Relaxed surfaces of GaLuCs2O4 (I-4)

Miller indices refer to the conventional cell with roughly a = 6.0 Å, c = 8.8 Å. A slab's termination, or an adsorbate's site, needn't be the most stable one. Unless it was free, the lattice is the bulk crystal's, which may come from another functional.

A (100) slab (8 Cs, 4 Ga, 4 Lu and 16 O atoms), relaxed in r2SCAN with the first 14 atoms held:
32
Lattice="6.1286 0 0 0 8.6506 0 0 0 28.8375" pbc="T T F"
O 4.697 1.026 12.317
Ga 0 0 12.887
Lu 3.064 2.163 12.887
Cs 0 4.325 12.887
Cs 3.064 6.488 12.887
O 1.432 1.026 13.456
O 5.559 7.624 14.319
O 3.634 3.299 14.519
O 1.632 5.352 15.381
Cs 3.064 0 15.951
Cs 0 2.163 15.951
Ga 3.064 4.325 15.951
Lu 0 6.488 15.951
O 4.496 5.352 16.521
Cs 3.166 7.616 7.478
O 5.747 7.886 8.436
O 1.974 5.568 9.147
Cs 6.071 1.737 9.785
Lu 0.143 6.494 9.765
Ga 3.102 4.601 10.094
O 4.836 4.942 10.112
O 2.487 3.432 11.291
O 0.502 7.443 11.576
O 2.562 3.117 17.262
O 0.577 7.757 17.547
Ga 6.091 0.276 18.744
O 4.357 0.616 18.726
Lu 2.921 2.169 19.073
Cs 3.122 6.063 19.053
O 1.091 1.243 19.69
O 3.446 3.56 20.402
Cs 6.027 3.29 21.359

A (101) slab (6 Cs, 3 Ga, 3 Lu and 12 O atoms), relaxed in r2SCAN with the first 8 atoms held:
24
Lattice="6.1286 0 0 -3.0643 5.3008 0 0 0 30.1322" pbc="T T F"
Ga 3.064 1.758 13.191
O 1.632 2.925 13.319
O 2.495 0.093 13.766
O 4.496 2.266 14.249
Lu 0 3.523 14.441
Cs 3.064 5.287 15.691
O 0.57 3.506 16.43
Cs 3.064 1.751 16.941
O 4.858 1.501 8.421
Ga -0.098 0.231 8.686
O 1.544 0.631 9.195
O 2.493 3.896 9.163
Lu 3.111 1.94 9.431
Cs -0.071 3.65 10.515
O 3.619 1.715 11.417
Cs 6.095 0.051 12.091
Ga -0.058 3.538 18.179
O -1.516 4.681 18.221
O -0.616 1.891 18.822
O 1.299 4.073 19.335
Lu 3.02 5.279 19.44
Cs 2.875 1.697 20.571
O 0.694 0.007 21.322
Cs -0.217 3.436 21.765

A (112) slab (8 Cs, 4 Ga, 4 Lu and 16 O atoms), relaxed in r2SCAN with the first 14 atoms held:
32
Lattice="6.1228 0 0 0 8.6672 0 0 0 28.8033" pbc="T T F"
O 1.727 0.61 12.313
O 4.966 1.415 12.291
Ga 0 0 12.586
Lu 3.061 2.167 12.586
Cs 0 4.334 12.586
Cs 3.061 6.5 12.586
O 5.846 8.057 14.313
O 2.762 2.918 14.491
O 4.782 4.943 15.374
O 1.899 5.749 15.352
Cs 3.056 0 15.648
Cs 6.117 2.167 15.648
Ga 3.056 4.334 15.648
Lu 6.117 6.5 15.648
Cs 3.15 7.821 7.341
O 5.782 7.989 8.252
O 2.076 5.879 9.184
O 4.946 4.767 9.426
Lu 0.07 6.515 9.531
Cs 0.109 1.815 9.57
Ga 3.227 4.697 9.807
O 2.669 3.645 11.134
O 5.909 7.186 11.486
O 2.861 3.538 17.28
O 5.718 7.383 17.531
Ga 0.109 0.171 18.413
O 1.843 0.496 18.541
Lu 3.108 2.212 18.833
O 5.094 1.428 18.902
Cs 2.967 6 18.859
O 2.777 3.396 20.398
Cs 0.024 3.168 21.088

A (301) slab (12 Cs, 6 Ga, 6 Lu and 24 O atoms), relaxed in r2SCAN with the first 19 atoms held:
48
Lattice="6.1286 0 0 -3.0643 13.3328 0 0 0 29.4981" pbc="T T F"
Cs 3.064 6.314 12.5
O -1.432 9.549 12.678
Ga 0 8.419 12.997
O 3.634 2.835 13.355
Lu 3.064 10.524 13.494
O 1.432 9.287 13.787
Cs 0 12.629 13.991
O -0.57 7.091 14.155
Cs 0 1.4 14.488
O 1.632 4.635 14.666
Ga 3.064 3.505 14.985
O -2.495 11.254 15.344
Lu 0 5.61 15.482
O 4.496 4.373 15.775
Cs 3.064 7.715 15.979
O 2.495 2.177 16.143
Cs 0 9.819 16.476
O 1.632 13.054 16.655
Ga 3.064 11.924 16.973
Cs 3.267 8.622 7.366
O -0.312 8.906 8.478
O 1.903 6.327 8.571
Ga 3.085 5.263 9.31
O 4.76 5.78 9.444
Lu 0.166 7.215 9.425
O 2.648 3.903 10.386
Cs -0.059 10.899 10.366
O 4.937 1.383 10.767
Ga -0.006 0.247 11.386
O 0.546 7.609 11.434
Lu 3.167 2.205 11.452
O 1.682 0.734 11.616
Cs -0.02 4.296 11.639
O 2.51 12.115 12.215
O 0.574 6.33 17.399
Lu 3.057 0.706 17.518
O -1.753 12.896 17.82
O 2.584 10.422 17.974
Cs 0.031 2.478 18.095
Cs 3.117 4.603 18.477
Ga -0.051 7.284 18.768
O 4.341 7.612 18.815
O 3.661 1.785 19.108
Lu 2.912 9.06 19.503
O 1.073 8.044 19.888
Cs 2.892 12.761 20.343
O 3.409 10.083 21.134
Cs -0.128 9.631 22.003
